Relaxed structures from a DFT study of these cases:
- GeH4 adsorbed on bare Si0.5Ge0.5(100), with buckled dimers (p(2×2))
- the reaction GeH4 → GeH3* + H* on bare Si0.5Ge0.5(100), with buckled dimers (p(2×2))

They can include metastable forms and reference structures, such as a clean host or a free molecule. Learned potentials proposed many of the starting structures, and made any amorphous part.

A slab (Ge29H20Si28), relaxed in r2SCAN+rVV10 with the first 32 atoms held:
77
Lattice="11.0667 0 0 0 11.0667 0 0 0 27.5" pbc="T T F"
H 3.598 0.842 6.015
H 9.121 0.841 6.006
H 4.704 1.916 6.021
H 10.257 1.954 6.036
H 0.807 3.582 6.037
H 6.372 3.599 6.017
H 1.93 4.685 6.029
H 7.483 4.721 6.046
H 9.133 6.326 6.044
H 3.584 6.371 6
H 4.724 7.488 6.036
H 10.237 7.505 6.044
H 0.831 9.102 6.049
H 6.342 9.119 6.042
H 1.928 10.234 6.017
H 7.467 10.225 6.018
Ge 2.767 0 6.959
Ge 8.3 0 6.959
Si 0 2.767 6.959
Ge 5.533 2.767 6.959
Ge 2.767 5.533 6.959
Si 8.3 5.533 6.959
Si 0 8.3 6.959
Si 5.533 8.3 6.959
Si 1.383 1.383 8.343
Ge 6.917 1.383 8.343
Si 4.15 4.15 8.343
Ge 9.683 4.15 8.343
Si 1.383 6.917 8.343
Si 6.917 6.917 8.343
Ge 4.15 9.683 8.343
Ge 9.683 9.683 8.343
Si 2.711 2.826 9.674
Si 0.041 5.518 9.698
Ge 5.543 5.519 9.723
Ge 2.772 8.256 9.738
Si 8.244 8.323 9.688
Si 5.542 11.062 9.717
Ge 0.006 0.033 9.764
Ge 8.348 2.72 9.789
Ge 4.094 1.398 10.982
Ge 9.642 6.901 10.97
Si 1.412 9.673 11.042
Si 1.35 4.144 11.138
Si 6.949 4.14 11.058
Si 9.732 1.384 11.241
Ge 4.185 6.906 11.228
Ge 6.895 9.692 11.176
Si 2.759 11.051 12.35
Ge 5.529 2.778 12.403
Si 8.268 5.543 12.361
Ge 11.036 8.315 12.364
Si 0.041 2.765 12.585
Ge 2.715 5.507 12.616
Si 5.538 8.323 12.638
Ge 8.349 11.059 12.659
Si 1.509 1.329 13.824
Ge 9.606 4.203 13.879
Si 7.034 6.922 13.858
Si 9.694 9.514 13.94
Si 4.044 9.737 13.852
Ge 6.97 1.529 14.029
Ge 4.064 4.012 14.03
Ge 1.441 7.103 13.999
Si 4.84 0.706 14.636
Si 6.173 4.893 14.637
Si 10.386 6.314 14.648
Si 0.624 10.436 14.78
Ge 3.115 2.208 15.502
Ge 7.857 3.355 15.519
Ge 8.689 7.858 15.467
Ge 2.422 8.85 15.528
H 10.706 2.254 16.306
H 0.273 10.916 16.447
H 8.924 0.426 16.49
Ge 10.263 0.96 16.951
H 10.451 0.925 18.458

A slab (Ge29H20Si28), relaxed in r2SCAN+rVV10 with the first 32 atoms held:
77
Lattice="11.0667 0 0 0 11.0667 0 0 0 27.5" pbc="T T F"
H 3.598 0.842 6.015
H 9.121 0.841 6.006
H 4.704 1.916 6.021
H 10.257 1.954 6.036
H 0.807 3.582 6.037
H 6.372 3.599 6.017
H 1.93 4.685 6.029
H 7.483 4.721 6.046
H 9.133 6.326 6.044
H 3.584 6.371 6
H 4.724 7.488 6.036
H 10.237 7.505 6.044
H 0.831 9.102 6.049
H 6.342 9.119 6.042
H 1.928 10.234 6.017
H 7.467 10.225 6.018
Ge 2.767 0 6.959
Ge 8.3 0 6.959
Si 0 2.767 6.959
Ge 5.533 2.767 6.959
Ge 2.767 5.533 6.959
Si 8.3 5.533 6.959
Si 0 8.3 6.959
Si 5.533 8.3 6.959
Si 1.383 1.383 8.343
Ge 6.917 1.383 8.343
Si 4.15 4.15 8.343
Ge 9.683 4.15 8.343
Si 1.383 6.917 8.343
Si 6.917 6.917 8.343
Ge 4.15 9.683 8.343
Ge 9.683 9.683 8.343
Si 2.711 2.825 9.673
Si 0.043 5.524 9.702
Ge 5.542 5.517 9.722
Ge 2.77 8.256 9.743
Si 8.242 8.323 9.684
Si 5.54 11.061 9.719
Ge 0.008 0.037 9.76
Ge 8.349 2.717 9.79
Ge 4.105 1.413 10.986
Ge 9.654 6.929 10.971
Si 1.425 9.699 11.043
Si 1.349 4.137 11.138
Si 6.962 4.153 11.055
Si 9.731 1.375 11.242
Ge 4.177 6.892 11.23
Ge 6.886 9.677 11.175
Si 8.292 5.551 12.346
Ge 5.555 2.779 12.406
Ge 0.01 8.333 12.369
Si 2.779 11.061 12.364
Si 0.039 2.759 12.584
Ge 2.722 5.48 12.627
Si 5.541 8.289 12.64
Ge 8.353 11.03 12.649
Si 1.482 1.318 13.848
Ge 9.58 4.187 13.852
Si 7.027 6.87 13.856
Si 4.037 9.692 13.855
Ge 6.978 1.493 14.018
Ge 4.068 3.977 14.046
Ge 1.387 7.068 13.959
Si 9.643 9.481 13.981
Si 4.86 0.648 14.635
Si 6.194 4.824 14.638
Si 0.643 10.336 14.599
Si 10.399 6.216 14.82
Ge 3.145 2.149 15.511
Ge 7.895 3.291 15.52
Ge 8.634 7.824 15.516
Ge 2.362 8.825 15.474
H 0.307 3.323 16.497
H 10.758 5.731 16.525
H 2.093 5.132 16.664
Ge 0.729 4.643 17.103
H 0.515 4.717 18.606

A slab (Ge29H20Si28), relaxed in r2SCAN+rVV10 with the first 32 atoms held:
77
Lattice="11.0667 0 0 0 11.0667 0 0 0 27.5" pbc="T T F"
H 3.598 0.842 6.015
H 9.121 0.841 6.006
H 4.704 1.916 6.021
H 10.257 1.954 6.036
H 0.807 3.582 6.037
H 6.372 3.599 6.017
H 1.93 4.685 6.029
H 7.483 4.721 6.046
H 9.133 6.326 6.044
H 3.584 6.371 6
H 4.724 7.488 6.036
H 10.237 7.505 6.044
H 0.831 9.102 6.049
H 6.342 9.119 6.042
H 1.928 10.234 6.017
H 7.467 10.225 6.018
Ge 2.767 0 6.959
Ge 8.3 0 6.959
Si 0 2.767 6.959
Ge 5.533 2.767 6.959
Ge 2.767 5.533 6.959
Si 8.3 5.533 6.959
Si 0 8.3 6.959
Si 5.533 8.3 6.959
Si 1.383 1.383 8.343
Ge 6.917 1.383 8.343
Si 4.15 4.15 8.343
Ge 9.683 4.15 8.343
Si 1.383 6.917 8.343
Si 6.917 6.917 8.343
Ge 4.15 9.683 8.343
Ge 9.683 9.683 8.343
Si 2.712 2.825 9.674
Si 0.043 5.524 9.702
Ge 5.543 5.517 9.722
Ge 2.77 8.255 9.743
Si 8.241 8.324 9.683
Si 5.54 11.062 9.719
Ge 0.008 0.038 9.76
Ge 8.349 2.717 9.79
Ge 4.106 1.413 10.988
Ge 9.654 6.929 10.969
Si 1.427 9.7 11.043
Si 1.349 4.136 11.139
Si 6.963 4.152 11.056
Si 9.731 1.375 11.242
Ge 4.177 6.891 11.23
Ge 6.885 9.678 11.175
Si 8.294 5.551 12.347
Ge 5.558 2.778 12.407
Ge 0.01 8.335 12.367
Si 2.783 11.059 12.366
Si 0.039 2.758 12.585
Ge 2.722 5.479 12.628
Si 5.54 8.289 12.639
Ge 8.352 11.031 12.648
Si 1.484 1.318 13.848
Ge 9.579 4.184 13.855
Si 7.027 6.87 13.855
Si 4.04 9.69 13.859
Ge 6.976 1.491 14.021
Ge 4.069 3.975 14.047
Ge 1.384 7.069 13.956
Si 9.643 9.482 13.98
Si 4.86 0.645 14.644
Si 6.195 4.824 14.637
Si 0.644 10.336 14.597
Si 10.398 6.215 14.822
Ge 3.144 2.148 15.513
Ge 7.893 3.289 15.522
Ge 8.632 7.827 15.514
Ge 2.36 8.823 15.474
H 0.272 3.321 16.538
H 10.764 5.74 16.52
H 2.096 5.103 16.575
Ge 0.745 4.65 17.086
H 0.592 4.778 18.593

A slab (Ge29H20Si28), relaxed in r2SCAN+rVV10 with the first 32 atoms held:
77
Lattice="11.0667 0 0 0 11.0667 0 0 0 27.5" pbc="T T F"
H 3.598 0.842 6.015
H 9.121 0.841 6.006
H 4.704 1.916 6.021
H 10.257 1.954 6.036
H 0.807 3.582 6.037
H 6.372 3.599 6.017
H 1.93 4.685 6.029
H 7.483 4.721 6.046
H 9.133 6.326 6.044
H 3.584 6.371 6
H 4.724 7.488 6.036
H 10.237 7.505 6.044
H 0.831 9.102 6.049
H 6.342 9.119 6.042
H 1.928 10.234 6.017
H 7.467 10.225 6.018
Ge 2.767 0 6.959
Ge 8.3 0 6.959
Si 0 2.767 6.959
Ge 5.533 2.767 6.959
Ge 2.767 5.533 6.959
Si 8.3 5.533 6.959
Si 0 8.3 6.959
Si 5.533 8.3 6.959
Si 1.383 1.383 8.343
Ge 6.917 1.383 8.343
Si 4.15 4.15 8.343
Ge 9.683 4.15 8.343
Si 1.383 6.917 8.343
Si 6.917 6.917 8.343
Ge 4.15 9.683 8.343
Ge 9.683 9.683 8.343
Si 2.712 2.826 9.674
Si 0.044 5.525 9.701
Ge 5.543 5.519 9.723
Ge 2.77 8.257 9.742
Si 8.242 8.324 9.689
Si 5.539 11.055 9.713
Ge 0.006 0.032 9.765
Ge 8.35 2.718 9.785
Ge 4.091 1.386 10.975
Ge 9.639 6.906 10.974
Si 6.945 4.13 11.051
Si 1.358 4.153 11.139
Si 1.41 9.676 11.052
Si 9.735 1.386 11.239
Ge 4.185 6.907 11.229
Ge 6.889 9.688 11.177
Si 8.267 5.537 12.347
Ge 5.516 2.762 12.377
Ge 11.041 8.321 12.389
Si 2.753 11.051 12.365
Ge 8.333 0.003 12.647
Si 0.04 2.782 12.574
Ge 2.736 5.501 12.628
Si 5.541 8.31 12.648
Si 1.502 1.373 13.843
Si 7.048 6.891 13.841
Ge 9.6 4.201 13.872
Si 4.052 9.742 13.858
Ge 6.976 1.551 14.018
Ge 4.13 3.993 13.982
Ge 1.439 7.085 14.015
Si 9.643 9.538 13.976
Si 4.855 0.718 14.63
Si 0.636 10.414 14.598
Si 10.376 6.306 14.652
Si 6.177 4.928 14.814
Ge 3.149 2.237 15.505
Ge 8.665 7.84 15.465
Ge 2.355 8.916 15.474
Ge 7.93 3.296 15.574
H 5.189 7.822 16.317
H 5.844 5.422 16.492
H 3.433 5.991 16.631
Ge 4.79 6.54 17.013
H 5.048 6.551 18.511

A slab (Ge29H20Si28), relaxed in r2SCAN+rVV10 with the first 32 atoms held:
77
Lattice="11.0667 0 0 0 11.0667 0 0 0 27.5" pbc="T T F"
H 3.598 0.842 6.015
H 9.121 0.841 6.006
H 4.704 1.916 6.021
H 10.257 1.954 6.036
H 0.807 3.582 6.037
H 6.372 3.599 6.017
H 1.93 4.685 6.029
H 7.483 4.721 6.046
H 9.133 6.326 6.044
H 3.584 6.371 6
H 4.724 7.488 6.036
H 10.237 7.505 6.044
H 0.831 9.102 6.049
H 6.342 9.119 6.042
H 1.928 10.234 6.017
H 7.467 10.225 6.018
Ge 2.767 0 6.959
Ge 8.3 0 6.959
Si 0 2.767 6.959
Ge 5.533 2.767 6.959
Ge 2.767 5.533 6.959
Si 8.3 5.533 6.959
Si 0 8.3 6.959
Si 5.533 8.3 6.959
Si 1.383 1.383 8.343
Ge 6.917 1.383 8.343
Si 4.15 4.15 8.343
Ge 9.683 4.15 8.343
Si 1.383 6.917 8.343
Si 6.917 6.917 8.343
Ge 4.15 9.683 8.343
Ge 9.683 9.683 8.343
Si 2.711 2.825 9.674
Si 0.043 5.524 9.702
Ge 5.542 5.517 9.722
Ge 2.77 8.256 9.743
Si 8.241 8.324 9.683
Si 5.54 11.061 9.719
Ge 0.008 0.038 9.76
Ge 8.349 2.717 9.79
Ge 4.105 1.412 10.987
Ge 9.653 6.928 10.969
Si 1.426 9.699 11.044
Si 1.35 4.137 11.139
Si 6.961 4.152 11.056
Si 9.733 1.376 11.242
Ge 4.176 6.891 11.23
Ge 6.886 9.678 11.174
Si 8.293 5.55 12.346
Ge 5.556 2.776 12.407
Ge 0.01 8.332 12.366
Si 2.782 11.059 12.367
Si 0.04 2.76 12.586
Ge 2.721 5.48 12.63
Si 5.541 8.288 12.638
Ge 8.355 11.031 12.647
Si 1.486 1.319 13.85
Ge 9.579 4.188 13.854
Si 7.028 6.872 13.855
Si 4.041 9.689 13.857
Ge 6.98 1.491 14.02
Ge 4.071 3.975 14.047
Ge 1.383 7.069 13.958
Si 9.647 9.482 13.979
Si 4.865 0.644 14.639
Si 6.198 4.825 14.637
Si 0.646 10.337 14.599
Si 10.398 6.216 14.829
Ge 3.149 2.147 15.513
Ge 7.896 3.29 15.52
Ge 8.63 7.832 15.515
Ge 2.362 8.824 15.475
H 0.312 3.33 16.455
H 10.762 5.734 16.52
H 2.102 5.144 16.596
Ge 0.755 4.64 17.066
H 0.574 4.703 18.574

A slab (Ge29H20Si28), relaxed in r2SCAN+rVV10 with the first 32 atoms held:
77
Lattice="11.0667 0 0 0 11.0667 0 0 0 27.5" pbc="T T F"
H 3.598 0.842 6.015
H 9.121 0.841 6.006
H 4.704 1.916 6.021
H 10.257 1.954 6.036
H 0.807 3.582 6.037
H 6.372 3.599 6.017
H 1.93 4.685 6.029
H 7.483 4.721 6.046
H 9.133 6.326 6.044
H 3.584 6.371 6
H 4.724 7.488 6.036
H 10.237 7.505 6.044
H 0.831 9.102 6.049
H 6.342 9.119 6.042
H 1.928 10.234 6.017
H 7.467 10.225 6.018
Ge 2.767 0 6.959
Ge 8.3 0 6.959
Si 0 2.767 6.959
Ge 5.533 2.767 6.959
Ge 2.767 5.533 6.959
Si 8.3 5.533 6.959
Si 0 8.3 6.959
Si 5.533 8.3 6.959
Si 1.383 1.383 8.343
Ge 6.917 1.383 8.343
Si 4.15 4.15 8.343
Ge 9.683 4.15 8.343
Si 1.383 6.917 8.343
Si 6.917 6.917 8.343
Ge 4.15 9.683 8.343
Ge 9.683 9.683 8.343
Si 2.71 2.826 9.669
Si 0.043 5.523 9.703
Ge 5.545 5.525 9.719
Ge 2.771 8.256 9.743
Si 8.242 8.323 9.688
Si 5.541 11.061 9.718
Ge 0.004 0.03 9.762
Ge 8.348 2.718 9.79
Ge 4.105 1.417 10.977
Ge 9.652 6.922 10.976
Si 1.424 9.691 11.048
Si 1.349 4.137 11.136
Si 6.961 4.16 11.05
Si 9.725 1.368 11.241
Ge 4.183 6.899 11.23
Ge 6.887 9.679 11.178
Si 2.78 11.061 12.349
Ge 5.562 2.785 12.379
Si 8.292 5.549 12.361
Ge 0.003 8.322 12.389
Si 0.043 2.745 12.572
Ge 2.741 5.471 12.615
Si 5.538 8.303 12.65
Ge 8.337 11.04 12.66
Si 1.493 1.321 13.839
Si 4.026 9.727 13.837
Ge 9.593 4.147 13.873
Si 7.024 6.875 13.865
Ge 6.921 1.516 13.973
Ge 4.073 3.959 14.028
Ge 1.444 7.045 13.999
Si 9.649 9.499 13.99
Si 6.189 4.822 14.631
Si 0.657 10.346 14.599
Si 10.4 6.234 14.651
Si 4.867 0.615 14.814
Ge 7.865 3.268 15.519
Ge 8.703 7.77 15.469
Ge 2.388 8.847 15.469
Ge 3.086 2.207 15.552
H 5.856 8.796 16.333
H 5.202 0.128 16.49
H 7.616 10.634 16.603
Ge 6.266 10.084 17.011
H 6.029 10.089 18.512

A slab (Ge29H20Si28), relaxed in r2SCAN+rVV10 with the first 32 atoms held:
77
Lattice="11.0667 0 0 0 11.0667 0 0 0 27.5" pbc="T T F"
H 3.598 0.842 6.015
H 9.121 0.841 6.006
H 4.704 1.916 6.021
H 10.257 1.954 6.036
H 0.807 3.582 6.037
H 6.372 3.599 6.017
H 1.93 4.685 6.029
H 7.483 4.721 6.046
H 9.133 6.326 6.044
H 3.584 6.371 6
H 4.724 7.488 6.036
H 10.237 7.505 6.044
H 0.831 9.102 6.049
H 6.342 9.119 6.042
H 1.928 10.234 6.017
H 7.467 10.225 6.018
Ge 2.767 0 6.959
Ge 8.3 0 6.959
Si 0 2.767 6.959
Ge 5.533 2.767 6.959
Ge 2.767 5.533 6.959
Si 8.3 5.533 6.959
Si 0 8.3 6.959
Si 5.533 8.3 6.959
Si 1.383 1.383 8.343
Ge 6.917 1.383 8.343
Si 4.15 4.15 8.343
Ge 9.683 4.15 8.343
Si 1.383 6.917 8.343
Si 6.917 6.917 8.343
Ge 4.15 9.683 8.343
Ge 9.683 9.683 8.343
Si 2.711 2.826 9.671
Si 0.035 5.523 9.702
Ge 5.543 5.516 9.723
Ge 2.768 8.266 9.736
Si 8.243 8.321 9.689
Si 5.545 11.055 9.716
Ge 0.013 0.03 9.767
Ge 8.348 2.718 9.787
Ge 4.071 1.369 10.972
Ge 9.636 6.904 10.981
Si 1.352 4.147 11.134
Si 6.946 4.131 11.062
Si 1.398 9.656 11.063
Si 9.736 1.386 11.233
Ge 4.188 6.918 11.21
Ge 6.904 9.695 11.181
Ge 5.511 2.745 12.375
Si 8.261 5.533 12.373
Ge 11.005 8.321 12.391
Si 2.74 11.048 12.367
Si 0.036 2.78 12.577
Ge 2.694 5.556 12.592
Si 5.543 8.314 12.633
Ge 8.387 11.041 12.658
Si 1.402 1.263 13.815
Ge 4.161 4.136 13.942
Ge 9.628 4.225 13.882
Si 7.064 6.959 13.878
Si 4.04 9.711 13.852
Ge 7.039 1.557 13.995
Ge 1.453 7.141 14.016
Si 9.757 9.561 13.981
Si 4.987 0.6 14.598
Si 10.398 6.348 14.639
Si 6.278 4.919 14.659
Ge 3.225 2.191 15.096
Si 0.517 10.56 15.096
Ge 7.926 3.329 15.543
Ge 8.714 7.896 15.471
Ge 2.388 8.902 15.539
H 0.087 0.026 16.428
Ge 2.833 2.524 17.456
H 1.691 3.519 17.633
H 2.463 1.198 18.11
H 4.098 3.08 18.101

A slab (Ge29H20Si28), relaxed in r2SCAN+rVV10 with the first 32 atoms held:
77
Lattice="11.0667 0 0 0 11.0667 0 0 0 27.5" pbc="T T F"
H 3.598 0.842 6.015
H 9.121 0.841 6.005
H 4.704 1.916 6.021
H 10.257 1.954 6.036
H 0.807 3.582 6.037
H 6.372 3.599 6.017
H 1.93 4.685 6.029
H 7.483 4.721 6.046
H 9.133 6.326 6.044
H 3.584 6.371 6
H 4.724 7.489 6.036
H 10.237 7.505 6.044
H 0.831 9.102 6.049
H 6.342 9.119 6.042
H 1.928 10.234 6.017
H 7.467 10.225 6.018
Ge 2.767 0 6.959
Ge 8.3 0 6.959
Si 0 2.767 6.959
Ge 5.533 2.767 6.959
Ge 2.767 5.533 6.959
Si 8.3 5.533 6.959
Si 0 8.3 6.959
Si 5.533 8.3 6.959
Si 1.383 1.383 8.343
Ge 6.917 1.383 8.343
Si 4.15 4.15 8.343
Ge 9.683 4.15 8.343
Si 1.383 6.917 8.343
Si 6.917 6.917 8.343
Ge 4.15 9.683 8.343
Ge 9.683 9.683 8.343
Si 2.712 2.825 9.674
Si 0.044 5.523 9.702
Ge 5.542 5.517 9.722
Ge 2.77 8.257 9.743
Si 8.241 8.324 9.683
Si 5.54 11.061 9.719
Ge 0.009 0.038 9.76
Ge 8.349 2.718 9.79
Ge 4.103 1.409 10.987
Ge 9.651 6.926 10.968
Si 1.422 9.696 11.045
Si 1.351 4.138 11.139
Si 6.957 4.15 11.056
Si 9.733 1.376 11.241
Ge 4.178 6.893 11.23
Ge 6.887 9.679 11.175
Si 8.291 5.549 12.344
Ge 5.552 2.775 12.406
Ge 0.005 8.329 12.367
Si 2.779 11.056 12.366
Si 0.041 2.76 12.585
Ge 2.724 5.482 12.628
Si 5.543 8.289 12.641
Ge 8.355 11.033 12.647
Si 1.489 1.325 13.853
Ge 9.579 4.188 13.85
Si 7.034 6.877 13.86
Si 4.041 9.691 13.858
Ge 6.979 1.495 14.017
Ge 4.078 3.982 14.044
Ge 1.385 7.069 13.96
Si 9.652 9.487 13.978
Si 4.866 0.647 14.638
Si 6.2 4.833 14.644
Si 0.649 10.345 14.6
Si 10.397 6.216 14.821
Ge 3.157 2.155 15.511
Ge 7.896 3.291 15.521
Ge 8.638 7.836 15.516
Ge 2.361 8.827 15.473
H 0.313 3.321 16.409
H 10.752 5.724 16.517
H 2.088 5.133 16.672
Ge 0.722 4.617 17.072
H 0.48 4.638 18.573
